Relaxed structures from a DFT study of these cases:
- Cu in place of one Al atom in the top plane of the Al-terminated γ-TiAl(110) surface; indices of the four-atom cell
- Cu in place of one Al atom 2.7 Å below the Al-terminated γ-TiAl(110) surface; indices of the four-atom cell
- Cu in place of one Al atom 5.5 Å below the Al-terminated γ-TiAl(110) surface; indices of the four-atom cell

They can include metastable forms, forms that only their symmetry keeps from distorting, and reference structures, such as a clean host or a free molecule. Many lattices were held, and may come from another functional. Learned potentials proposed many of the starting structures, and made any amorphous part.

A slab (29 Al, 1 Cu and 24 Ti atoms), relaxed in rev-vdW-DF2 with the first 18 atoms held:
54
Lattice="8.5959 0 0 -2.7507 7.9604 0 0 0 24.7" pbc="T T F"
Al 4.298 0 5.5
Al -0.459 1.327 5.5
Al 3.381 2.654 5.5
Al -1.375 3.98 5.5
Al 2.464 5.307 5.5
Al -2.292 6.634 5.5
Ti 1.92 0.663 6.904
Ti 5.759 1.99 6.904
Ti 1.003 3.317 6.904
Ti 4.842 4.644 6.904
Ti 0.086 5.97 6.904
Ti 3.925 7.297 6.904
Al 4.298 0 8.307
Al -0.459 1.327 8.307
Al 3.381 2.654 8.307
Al -1.375 3.98 8.307
Al 2.464 5.307 8.307
Al -2.292 6.634 8.307
Ti 1.921 0.664 9.729
Ti 5.758 1.989 9.729
Ti 1.006 3.318 9.731
Ti 4.841 4.643 9.732
Ti 0.087 5.971 9.732
Ti 3.922 7.297 9.731
Al 4.298 0 11.12
Al -0.459 1.327 11.115
Al 3.38 2.654 11.12
Al -1.375 3.982 11.116
Al 2.464 5.307 11.123
Al -2.292 6.633 11.117
Ti 1.912 0.661 12.501
Ti 5.766 1.995 12.5
Ti 0.997 3.317 12.511
Ti 4.842 4.644 12.51
Ti 0.085 5.972 12.51
Ti 3.93 7.299 12.511
Al 4.294 0.009 13.91
Al -0.46 1.329 13.931
Al 3.383 2.647 13.91
Al -1.377 3.983 13.931
Al 2.463 5.309 13.914
Al -2.293 6.634 13.931
Ti 1.928 0.669 15.346
Ti 5.749 1.988 15.346
Ti 1.002 3.313 15.346
Ti 4.853 4.642 15.345
Ti 0.072 5.975 15.345
Ti 3.924 7.304 15.346
Cu 2.464 5.307 16.493
Al -0.46 1.328 16.658
Al 3.366 2.699 16.654
Al -1.351 3.989 16.669
Al 6.277 6.627 16.669
Al 1.56 7.918 16.654

A slab (29 Al, 1 Cu and 24 Ti atoms), relaxed in rev-vdW-DF2 with the first 18 atoms held:
54
Lattice="8.5959 0 0 -2.7507 7.9604 0 0 0 24.7" pbc="T T F"
Al 4.298 0 5.5
Al -0.459 1.327 5.5
Al 3.381 2.654 5.5
Al -1.375 3.98 5.5
Al 2.464 5.307 5.5
Al -2.292 6.634 5.5
Ti 1.92 0.663 6.904
Ti 5.759 1.99 6.904
Ti 1.003 3.317 6.904
Ti 4.842 4.644 6.904
Ti 0.086 5.97 6.904
Ti 3.925 7.297 6.904
Al 4.298 0 8.307
Al -0.459 1.327 8.307
Al 3.381 2.654 8.307
Al -1.375 3.98 8.307
Al 2.464 5.307 8.307
Al -2.292 6.634 8.307
Ti 1.926 0.668 9.733
Ti 5.747 1.989 9.73
Ti 1.014 3.319 9.73
Ti 4.835 4.64 9.733
Ti 0.088 5.971 9.725
Ti 3.922 7.298 9.725
Al 4.297 0.003 11.111
Al 8.134 1.328 11.108
Al -1.375 3.984 11.108
Al 2.463 5.309 11.111
Al -2.294 6.636 11.112
Al 3.379 2.656 11.167
Ti 1.915 0.67 12.499
Ti 5.765 1.999 12.497
Ti 0.993 3.316 12.497
Ti 4.844 4.644 12.5
Ti 0.096 5.98 12.5
Ti 3.912 7.295 12.5
Al 4.279 0.055 13.908
Al -0.458 1.33 13.91
Cu 3.379 2.657 13.867
Al 7.215 3.988 13.909
Al 2.48 5.26 13.909
Al -2.295 6.64 13.91
Ti 1.903 0.672 15.327
Ti 5.77 2.01 15.324
Ti 0.986 3.309 15.324
Ti 4.855 4.648 15.328
Ti 0.097 5.982 15.324
Ti 3.91 7.298 15.324
Al 4.293 0.016 16.637
Al 8.129 1.329 16.649
Al 3.378 2.661 16.551
Al -1.372 3.991 16.649
Al 2.463 5.302 16.636
Al -2.294 6.641 16.642

A slab (29 Al, 1 Cu and 24 Ti atoms), relaxed in rev-vdW-DF2 with the first 18 atoms held:
54
Lattice="8.5959 0 0 -2.7507 7.9604 0 0 0 24.7" pbc="T T F"
Al 4.298 0 5.5
Al -0.459 1.327 5.5
Al 3.381 2.654 5.5
Al -1.375 3.98 5.5
Al 2.464 5.307 5.5
Al -2.292 6.634 5.5
Ti 1.92 0.663 6.904
Ti 5.759 1.99 6.904
Ti 1.003 3.317 6.904
Ti 4.842 4.644 6.904
Ti 0.086 5.97 6.904
Ti 3.925 7.297 6.904
Al 4.298 0 8.307
Al -0.459 1.327 8.307
Al 3.381 2.654 8.307
Al -1.375 3.98 8.307
Al 2.464 5.307 8.307
Al -2.292 6.634 8.307
Ti 1.924 0.672 9.723
Ti 5.756 1.995 9.723
Ti 1.005 3.313 9.723
Ti 4.837 4.637 9.723
Ti 0.099 5.976 9.727
Ti 3.911 7.293 9.727
Al 4.282 0.048 11.104
Al -0.456 1.329 11.1
Cu 3.38 2.655 11.101
Al 7.215 3.983 11.1
Al 2.478 5.264 11.104
Al -2.294 6.636 11.101
Ti 1.919 0.671 12.476
Ti 5.761 1.998 12.478
Ti 0.998 3.317 12.477
Ti 4.84 4.643 12.477
Ti 0.097 5.979 12.483
Ti 3.911 7.296 12.482
Al 3.379 2.659 13.844
Al 4.297 0.005 13.904
Al 8.134 1.331 13.898
Al -1.376 3.987 13.898
Al 2.462 5.313 13.903
Al -2.294 6.639 13.897
Ti 1.919 0.673 15.31
Ti 5.748 1.996 15.315
Ti 1.009 3.324 15.315
Ti 4.838 4.646 15.311
Ti 0.083 5.976 15.326
Ti 3.924 7.305 15.326
Al 4.294 0.008 16.635
Al -0.462 1.336 16.631
Al 3.378 2.66 16.619
Al -1.377 3.984 16.631
Al 2.464 5.312 16.634
Al -2.294 6.64 16.634
